Relaxed crystal structures

ScTeCl (Pmmn), relaxed in r2SCAN+D4:
{"group": "Pmmn", "origin": 2, "cell": {"a": 3.885, "b": 5.806, "c": 7.689}, "sites": [["Sc", "2a", 0.25, 0.25, 0.1488], ["Te", "2b", 0.25, 0.75, 0.1341], ["Cl", "2b", 0.25, 0.75, 0.643]]}

Bi2Te (P4/nmm), relaxed in r2SCAN+D4:
{"group": "P4/nmm", "origin": 2, "cell": {"a": 4.396, "c": 11.029}, "sites": [["Bi", "2c", 0.25, 0.25, 0.0278], ["Bi", "2c", 0.25, 0.25, 0.3042], ["Te", "2c", 0.25, 0.25, 0.6453]]}

Bi2Te (P-3m1), relaxed in r2SCAN+D4:
{"group": "P-3m1", "cell": {"a": 4.559, "c": 5.589}, "sites": [["Bi", "2d", "1/3", "2/3", 0.8387], ["Te", "1b", 0, 0, 0.5]]}

Bi2GeTe3 (P4/mmm), relaxed in r2SCAN+D4:
{"group": "P4/mmm", "cell": {"a": 4.321, "c": 10.382}, "sites": [["Ge", "1a", 0, 0, 0], ["Te", "1c", 0.5, 0.5, 0], ["Te", "2g", 0, 0, 0.294], ["Bi", "2h", 0.5, 0.5, 0.3475]]}

GeTe2 (P-3m1), relaxed in r2SCAN+D4:
{"group": "P-3m1", "cell": {"a": 3.849, "c": 6.678}, "sites": [["Ge", "1a", 0, 0, 0], ["Te", "2d", "1/3", "2/3", 0.2574]]}

Sb2Te (C2/c), relaxed in r2SCAN+D4:
{"group": "C2/c", "cell": {"a": 7.645, "b": 4.385, "c": 11.574, "beta": 80.25}, "sites": [["Sb", "8f", 0.1435, 0.0136, 0.0704], ["Te", "4e", 0, 0.4516, 0.25]]}

ThTe2 (P4/nmm), relaxed in r2SCAN+D4:
{"group": "P4/nmm", "origin": 2, "cell": {"a": 4.841, "c": 8.302}, "sites": [["Th", "2c", 0.25, 0.25, 0.2454], ["Te", "2c", 0.25, 0.25, 0.6312], ["Te", "2a", 0.75, 0.25, 0]]}
